Relaxed structures from a DFT study of one Ag atom on free-standing monolayer 1H-WSe2 with O in place of one Se of the upper face

They can include metastable forms and reference structures, such as a clean host or a free molecule. Learned potentials proposed many of the starting structures, and made any amorphous part.

A slab (AgOSe53W27, net moment 1 μB), relaxed in r2SCAN+rVV10:
82
Lattice="14.8463 8.5715 0 -14.8463 8.5715 0 0 0 17" pbc="T T F"
Se -0.001 0.013 5.91
Se -1.661 2.867 6.118
Se 1.658 2.867 6.117
Se -11.546 8.598 6.112
Se 11.544 8.598 6.112
Se -1.639 14.291 6.116
Se 1.636 14.291 6.116
Se -4.958 2.876 6.157
Se 4.956 2.876 6.157
Se -9.896 5.725 6.15
Se -6.6 5.731 6.175
Se -3.303 5.725 6.169
Se -0.001 5.728 6.158
Se 3.301 5.725 6.169
Se 6.598 5.731 6.175
Se 9.893 5.726 6.15
Se -8.251 8.59 6.168
Se -4.949 8.585 6.181
Se -1.652 8.582 6.178
Se 1.65 8.582 6.178
Se 4.947 8.585 6.181
Se 8.249 8.59 6.168
Se -6.596 11.441 6.174
Se -3.295 11.441 6.17
Se -0.001 11.433 6.161
Se 3.293 11.441 6.17
Se 6.594 11.441 6.174
W -1.556 0.909 7.706
W 1.554 0.909 7.706
W -0.001 15.363 7.711
W -6.6 3.823 7.836
W -3.295 3.802 7.812
W -0.001 3.793 7.796
W 3.292 3.802 7.812
W 6.598 3.823 7.836
W -11.571 6.694 7.785
W -8.262 6.684 7.83
W -4.948 6.676 7.842
W -1.649 6.666 7.835
W 1.646 6.666 7.835
W 4.946 6.676 7.842
W 8.26 6.684 7.83
W 11.568 6.694 7.785
W -9.924 9.543 7.814
W -6.605 9.538 7.842
W -3.297 9.542 7.843
W -0.001 9.538 7.84
W 3.295 9.542 7.843
W 6.603 9.538 7.842
W 9.922 9.543 7.814
W -4.941 12.403 7.831
W -1.636 12.413 7.818
W 1.633 12.413 7.818
W 4.939 12.403 7.831
O -0.001 0.012 8.76
Se -11.655 8.593 9.442
Se 11.653 8.593 9.442
Se -1.591 14.386 9.441
Se 1.588 14.386 9.441
Se -1.602 2.766 9.454
Se 1.6 2.766 9.454
Se -4.935 2.862 9.49
Se 4.932 2.862 9.49
Se -9.936 5.75 9.481
Se -6.61 5.73 9.501
Se -3.291 5.697 9.497
Se -0.001 5.687 9.487
Se 3.289 5.697 9.496
Se 6.607 5.73 9.501
Se 9.934 5.75 9.481
Se -8.281 8.59 9.494
Se -4.951 8.585 9.508
Se -1.649 8.576 9.504
Se 1.646 8.576 9.504
Se 4.949 8.585 9.508
Se 8.279 8.59 9.494
Se -6.593 11.449 9.501
Se 6.591 11.449 9.502
Se -3.282 11.466 9.496
Se -0.001 11.462 9.494
Se 3.28 11.466 9.496
Ag -0.002 0.804 11.09

A slab (AgOSe53W27, net moment 1 μB), relaxed in r2SCAN+rVV10:
82
Lattice="14.8463 8.5715 0 -14.8463 8.5715 0 0 0 17" pbc="T T F"
Ag 0.001 14.931 5.682
Se -0.001 0.005 7.702
Se -1.663 2.849 7.929
Se 1.661 2.849 7.929
Se -11.546 8.589 7.928
Se 11.544 8.589 7.928
Se -1.643 14.278 7.924
Se 1.641 14.278 7.924
Se -4.958 2.862 7.971
Se 4.957 2.862 7.971
Se -9.893 5.715 7.962
Se -6.599 5.717 7.987
Se -3.303 5.71 7.98
Se -0.001 5.718 7.961
Se 3.301 5.71 7.98
Se 6.597 5.717 7.987
Se 9.89 5.715 7.962
Se -8.25 8.577 7.981
Se -4.95 8.571 7.992
Se -1.653 8.568 7.985
Se 1.651 8.568 7.985
Se 4.948 8.571 7.992
Se 8.247 8.576 7.981
Se -6.597 11.429 7.987
Se -3.298 11.427 7.978
Se -0.001 11.417 7.964
Se 3.296 11.427 7.978
Se 6.594 11.429 7.988
W -1.551 0.895 9.526
W 1.549 0.895 9.526
W -0.001 15.353 9.523
W -6.599 3.81 9.65
W -3.292 3.788 9.629
W -0.001 3.784 9.595
W 3.291 3.788 9.629
W 6.597 3.81 9.65
W -11.567 6.683 9.599
W -8.259 6.671 9.644
W -1.647 6.654 9.642
W 1.645 6.654 9.642
W 8.257 6.671 9.644
W 11.565 6.683 9.599
W -9.92 9.53 9.63
W -0.001 9.522 9.647
W 9.917 9.53 9.63
W -4.94 12.392 9.642
W -1.634 12.397 9.625
W 1.632 12.397 9.625
W 4.938 12.392 9.642
W -4.947 6.662 9.654
W 4.945 6.662 9.654
W -6.604 9.525 9.654
W -3.296 9.527 9.652
W 3.294 9.528 9.652
W 6.602 9.525 9.654
O 14.845 8.57 10.554
Se -1.609 2.764 11.25
Se 1.607 2.764 11.25
Se -1.591 14.367 11.249
Se 1.589 14.367 11.248
Se -4.934 2.849 11.305
Se 4.932 2.849 11.305
Se -9.935 5.737 11.294
Se -6.607 5.717 11.315
Se -3.288 5.686 11.307
Se -0.001 5.671 11.292
Se 3.286 5.687 11.308
Se 6.605 5.717 11.315
Se 9.933 5.737 11.294
Se -11.648 8.582 11.252
Se -8.277 8.577 11.308
Se -4.948 8.572 11.318
Se -1.647 8.562 11.312
Se 1.645 8.562 11.312
Se 4.946 8.572 11.318
Se 8.275 8.577 11.309
Se 11.646 8.582 11.251
Se -6.592 11.437 11.313
Se -0.001 11.446 11.301
Se 6.59 11.437 11.313
Se -3.279 11.452 11.305
Se 3.277 11.452 11.305

A slab (AgOSe53W27, net moment 1 μB), relaxed in r2SCAN+rVV10:
82
Lattice="14.8463 8.5715 0 -14.8463 8.5715 0 0 0 17" pbc="T T F"
Ag -1.793 16.1 5.692
Se 0.027 0.016 7.688
Se -1.639 2.865 7.91
Se 1.687 2.859 7.922
Se 9.913 5.724 7.941
Se -11.527 8.604 7.922
Se 11.566 8.6 7.906
Se -1.616 14.289 7.907
Se 1.661 14.292 7.91
Se -4.939 2.875 7.959
Se 4.978 2.874 7.962
Se -9.873 5.726 7.951
Se -6.579 5.73 7.975
Se -3.281 5.722 7.968
Se 0.022 5.73 7.951
Se 3.322 5.723 7.97
Se 6.619 5.73 7.975
Se -8.23 8.588 7.97
Se -4.929 8.582 7.981
Se -1.631 8.58 7.976
Se 1.672 8.581 7.975
Se 4.968 8.584 7.981
Se 8.267 8.591 7.967
Se -6.575 11.439 7.975
Se -3.274 11.436 7.967
Se 0.019 11.429 7.959
Se 3.314 11.441 7.968
Se 6.615 11.441 7.976
W -1.528 0.906 9.501
W 1.574 0.909 9.528
W 0.019 15.368 9.502
W -6.579 3.823 9.638
W -3.271 3.797 9.614
W 0.023 3.795 9.583
W 3.314 3.802 9.62
W 6.62 3.823 9.637
W -11.549 6.694 9.583
W -8.239 6.683 9.633
W -4.926 6.673 9.642
W -1.626 6.666 9.631
W 1.668 6.667 9.633
W 4.967 6.675 9.643
W 8.282 6.685 9.628
W 11.591 6.692 9.572
W -9.898 9.541 9.62
W -6.583 9.536 9.643
W -3.276 9.538 9.643
W 0.021 9.535 9.638
W 3.315 9.542 9.642
W 6.622 9.538 9.643
W 9.934 9.543 9.622
W -4.916 12.402 9.628
W -1.615 12.404 9.623
W 1.652 12.413 9.614
W 4.959 12.403 9.631
O 0.02 0.012 10.539
Se -1.587 2.772 11.233
Se 1.629 2.782 11.244
Se -11.623 8.592 11.244
Se 11.671 8.591 11.232
Se -1.571 14.384 11.232
Se 1.607 14.384 11.233
Se -4.913 2.861 11.293
Se 4.957 2.862 11.294
Se -9.916 5.749 11.281
Se -6.587 5.729 11.303
Se -3.267 5.695 11.294
Se 0.02 5.682 11.281
Se 3.31 5.701 11.298
Se 6.631 5.731 11.3
Se 9.96 5.751 11.275
Se -8.255 8.588 11.298
Se -4.928 8.582 11.308
Se -1.626 8.573 11.302
Se 1.667 8.575 11.303
Se 4.968 8.585 11.307
Se 8.295 8.588 11.297
Se -6.569 11.45 11.3
Se 6.611 11.449 11.302
Se -3.262 11.463 11.297
Se 0.021 11.458 11.293
Se 3.299 11.467 11.294

A slab (AgOSe53W27, net moment 1 μB), relaxed in r2SCAN+rVV10:
82
Lattice="14.8463 8.5715 0 -14.8463 8.5715 0 0 0 17" pbc="T T F"
Ag -0.002 2.124 5.69
Se -0.002 17.136 7.687
Se -1.666 2.848 7.907
Se 1.665 2.849 7.909
Se -0.001 5.72 7.94
Se -11.548 8.58 7.911
Se 11.545 8.579 7.911
Se -1.633 14.274 7.923
Se 1.632 14.274 7.923
Se 4.957 2.861 7.96
Se -6.601 5.714 7.977
Se -3.307 5.71 7.969
Se 3.304 5.71 7.968
Se 6.598 5.714 7.978
Se -8.252 8.572 7.969
Se -4.951 8.569 7.982
Se -1.654 8.569 7.975
Se 1.652 8.568 7.976
Se 4.949 8.569 7.983
Se 8.25 8.571 7.97
Se -6.597 11.424 7.976
Se -3.296 11.426 7.971
Se -0.001 11.417 7.963
Se 3.295 11.425 7.972
Se 6.596 11.424 7.977
Se 9.887 11.432 7.961
Se -4.953 14.279 7.952
Se 4.951 14.279 7.952
W -1.549 0.893 9.502
W 1.546 0.892 9.503
W -0.001 15.348 9.528
W -3.297 3.79 9.624
W -0.002 3.781 9.572
W 3.296 3.79 9.624
W 1.647 6.65 9.629
W -8.262 6.667 9.632
W -4.949 6.66 9.644
W -1.648 6.651 9.629
W 4.946 6.661 9.644
W 8.259 6.666 9.633
W -9.924 9.526 9.615
W -6.606 9.521 9.643
W -3.298 9.525 9.644
W -0.001 9.521 9.639
W 3.297 9.525 9.644
W 6.604 9.521 9.644
W 9.922 9.526 9.616
W -8.248 12.377 9.64
W -4.942 12.385 9.633
W -1.636 12.394 9.622
W 1.635 12.393 9.622
W 4.94 12.386 9.634
W 8.246 12.378 9.64
W -3.277 15.246 9.584
W 3.275 15.247 9.584
O 14.843 8.57 10.54
Se -1.605 2.762 11.232
Se 1.602 2.762 11.232
Se -11.654 8.581 11.233
Se 11.652 8.58 11.233
Se -1.595 14.363 11.245
Se 1.594 14.363 11.244
Se -6.61 5.714 11.304
Se -3.29 5.687 11.298
Se -0.001 5.665 11.275
Se 3.287 5.687 11.299
Se 6.607 5.713 11.304
Se -8.283 8.574 11.295
Se -4.951 8.569 11.309
Se -1.648 8.558 11.302
Se 1.646 8.557 11.302
Se 4.949 8.569 11.31
Se 8.28 8.572 11.297
Se -9.914 11.416 11.294
Se -6.594 11.431 11.304
Se -3.284 11.448 11.299
Se -0.001 11.441 11.296
Se 3.282 11.447 11.3
Se 6.593 11.432 11.305
Se 9.912 11.416 11.294
Se -4.912 14.304 11.282
Se 4.91 14.305 11.282

A slab (AgOSe53W27, net moment 1 μB), relaxed in r2SCAN+rVV10:
82
Lattice="14.8463 8.5715 0 -14.8463 8.5715 0 0 0 17" pbc="T T F"
Ag -1.568 0.946 6.021
Se 0.398 16.884 6.931
Se -11.41 8.541 7.421
Se 1.723 14.183 7.44
Se -1.621 14.254 7.43
Se 1.633 2.812 7.494
Se -1.603 3.103 7.501
Se 3.281 5.692 7.541
Se 6.54 5.651 7.544
Se 0.022 5.843 7.508
Se -3.291 5.923 7.466
Se 11.371 8.436 7.468
Se -8.199 8.538 7.528
Se 8.069 8.46 7.451
Se -9.897 11.4 7.51
Se -6.617 11.402 7.536
Se -3.294 11.442 7.539
Se 0.032 11.43 7.522
Se 3.353 11.402 7.526
Se -5.02 14.217 7.505
Se 5.031 14.233 7.499
Se -4.79 2.77 7.618
Se -6.533 5.677 7.555
Se 4.907 8.538 7.559
Se -4.942 8.62 7.561
Se 1.667 8.6 7.552
Se -1.626 8.651 7.555
Se 6.663 11.389 7.555
W -13.209 9.331 8.994
W 0.056 15.289 8.975
W -11.5 6.642 9.1
W -3.306 15.118 9.132
W -2.858 1.649 9.158
W -6.519 3.763 9.211
W 3.29 3.75 9.172
W 0.069 3.966 9.174
W -3.205 4.182 9.209
W -8.204 6.635 9.195
W 4.915 6.624 9.219
W 8.18 6.616 9.201
W -4.924 6.718 9.227
W 1.656 6.695 9.215
W -1.637 6.754 9.22
W 9.626 9.248 9.193
W -9.867 9.497 9.169
W -6.604 9.525 9.219
W 3.303 9.533 9.224
W 6.569 9.47 9.22
W -3.283 9.569 9.224
W 0.029 9.567 9.218
W -8.275 12.328 9.207
W -4.977 12.363 9.199
W -1.61 12.422 9.167
W 1.7 12.365 9.176
W 4.995 12.352 9.196
O -14.726 8.53 9.82
Se 1.587 2.674 10.737
Se 1.631 14.358 10.746
Se -1.568 2.977 10.84
Se 11.497 8.447 10.823
Se -11.597 8.533 10.766
Se 10.073 11.32 10.78
Se -4.959 14.253 10.849
Se 4.953 14.279 10.83
Se -1.53 14.405 10.76
Se 3.27 5.645 10.869
Se 6.555 5.646 10.879
Se -6.56 5.677 10.872
Se 0.024 5.788 10.899
Se -8.255 8.537 10.868
Se 4.911 8.537 10.89
Se -4.947 8.625 10.892
Se 1.662 8.597 10.893
Se -1.621 8.652 10.893
Se -9.934 11.374 10.859
Se -6.614 11.418 10.885
Se 6.651 11.406 10.869
Se -3.266 11.493 10.861
Se 0.028 11.488 10.858
Se 3.33 11.452 10.879
Se -3.28 5.893 10.979
Se 8.109 8.457 10.965

A slab (AgOSe53W27, net moment 1 μB), relaxed in r2SCAN+rVV10:
82
Lattice="14.8463 8.5715 0 -14.8463 8.5715 0 0 0 17" pbc="T T F"
Se 0 17.139 5.909
Se -1.662 2.848 6.112
Se 1.662 2.846 6.116
Se 0.001 5.714 6.149
Se -11.547 8.582 6.116
Se 11.545 8.578 6.116
Se -1.641 14.275 6.116
Se 1.64 14.274 6.111
Se 4.952 14.28 6.149
Se -6.599 5.714 6.173
Se -3.302 5.706 6.167
Se 3.303 5.706 6.169
Se 6.601 5.713 6.177
Se -8.25 8.572 6.169
Se -4.949 8.568 6.18
Se -1.652 8.565 6.173
Se 1.653 8.565 6.173
Se 4.949 8.567 6.18
Se 8.249 8.571 6.168
Se -9.889 11.429 6.16
Se -6.595 11.425 6.177
Se -3.296 11.424 6.168
Se 0 11.415 6.156
Se 3.294 11.424 6.167
Se 6.595 11.424 6.174
Se 9.889 11.429 6.156
Se -4.949 14.281 6.156
W -13.294 9.464 7.711
W 13.294 9.466 7.704
W 0.002 15.345 7.704
W -3.291 3.781 7.814
W 0 3.78 7.784
W 3.291 3.783 7.817
W -1.646 6.65 7.829
W -8.26 6.666 7.831
W -4.946 6.658 7.841
W 1.647 6.651 7.831
W 4.947 6.658 7.843
W 8.261 6.668 7.834
W -9.921 9.524 7.817
W -6.604 9.52 7.842
W -3.296 9.524 7.841
W 0.001 9.519 7.835
W 3.296 9.524 7.841
W 6.603 9.521 7.841
W 9.919 9.525 7.811
W -8.248 12.377 7.839
W -4.938 12.386 7.834
W -1.634 12.393 7.81
W 1.633 12.397 7.813
W 4.94 12.386 7.83
W 8.248 12.378 7.835
W -3.274 15.249 7.795
W 3.277 15.247 7.784
O 0.001 17.139 8.76
Se -1.603 2.756 9.441
Se 1.604 2.757 9.44
Se -11.653 8.576 9.44
Se 1.589 14.37 9.441
Se -6.607 5.712 9.501
Se -3.287 5.68 9.493
Se 0 5.668 9.48
Se 3.287 5.682 9.495
Se 6.607 5.713 9.503
Se -8.278 8.571 9.495
Se -4.948 8.567 9.507
Se -1.646 8.558 9.5
Se 1.647 8.559 9.5
Se 4.949 8.568 9.507
Se 8.279 8.575 9.495
Se 11.662 8.578 9.453
Se -9.914 11.415 9.493
Se -6.592 11.431 9.503
Se -3.277 11.448 9.495
Se 0 11.442 9.489
Se 3.279 11.45 9.493
Se 6.592 11.433 9.5
Se 9.913 11.416 9.489
Se -4.913 14.302 9.486
Se 4.912 14.303 9.48
Se -1.583 14.376 9.452
Ag -0.687 16.734 11.091

A slab (OSe53W27), relaxed in r2SCAN+rVV10:
81
Lattice="14.8463 8.5715 0 -14.8463 8.5715 0 0 0 17" pbc="T T F"
Se 14.834 8.568 6.703
Se -1.673 2.845 6.911
Se 1.648 2.845 6.911
Se -0.012 5.715 6.942
Se 9.882 5.709 6.942
Se -11.562 8.583 6.911
Se 11.537 8.583 6.91
Se -1.648 14.277 6.911
Se 1.624 14.277 6.911
Se 4.94 14.28 6.942
Se 4.942 2.858 6.951
Se -6.611 5.713 6.966
Se -3.313 5.707 6.961
Se 3.289 5.707 6.961
Se 6.586 5.713 6.966
Se -8.263 8.572 6.96
Se -4.961 8.568 6.972
Se -1.664 8.567 6.967
Se 1.639 8.567 6.967
Se 4.936 8.568 6.972
Se 8.239 8.572 6.96
Se -6.609 11.424 6.966
Se -3.307 11.426 6.96
Se -0.012 11.418 6.951
Se 3.282 11.426 6.96
Se 6.584 11.424 6.966
Se 9.879 11.429 6.951
W 1.536 0.891 8.509
W 13.286 9.462 8.509
W -0.012 15.352 8.509
W -3.303 3.784 8.61
W -0.012 3.783 8.578
W 3.278 3.783 8.61
W 6.585 3.806 8.628
W -8.272 6.666 8.623
W -4.958 6.658 8.633
W -1.659 6.652 8.623
W 1.634 6.652 8.623
W 4.933 6.658 8.633
W 8.248 6.666 8.623
W 11.555 6.675 8.577
W -9.934 9.524 8.609
W -6.617 9.52 8.633
W -3.309 9.526 8.633
W -0.012 9.522 8.629
W 3.284 9.526 8.633
W 6.592 9.52 8.633
W 9.909 9.524 8.609
W -4.953 12.386 8.623
W -1.647 12.396 8.609
W 1.622 12.397 8.609
W 4.928 12.386 8.623
W 8.237 12.377 8.628
W 3.266 15.247 8.577
O 14.834 8.568 9.542
Se -1.62 2.763 10.232
Se 1.595 2.763 10.233
Se -11.659 8.577 10.232
Se 11.634 8.577 10.232
Se -1.604 14.365 10.232
Se 1.58 14.365 10.232
Se 4.921 2.844 10.284
Se -6.619 5.713 10.293
Se -3.3 5.684 10.288
Se -0.012 5.67 10.274
Se 3.276 5.684 10.287
Se 6.595 5.713 10.293
Se 9.921 5.732 10.273
Se -8.29 8.572 10.287
Se -4.961 8.568 10.297
Se -1.659 8.56 10.293
Se 1.634 8.56 10.293
Se 4.937 8.568 10.297
Se 8.265 8.572 10.287
Se -6.605 11.432 10.293
Se -3.294 11.449 10.287
Se -0.012 11.444 10.284
Se 3.269 11.449 10.287
Se 6.58 11.432 10.293
Se 9.901 11.416 10.284
Se 4.901 14.303 10.273
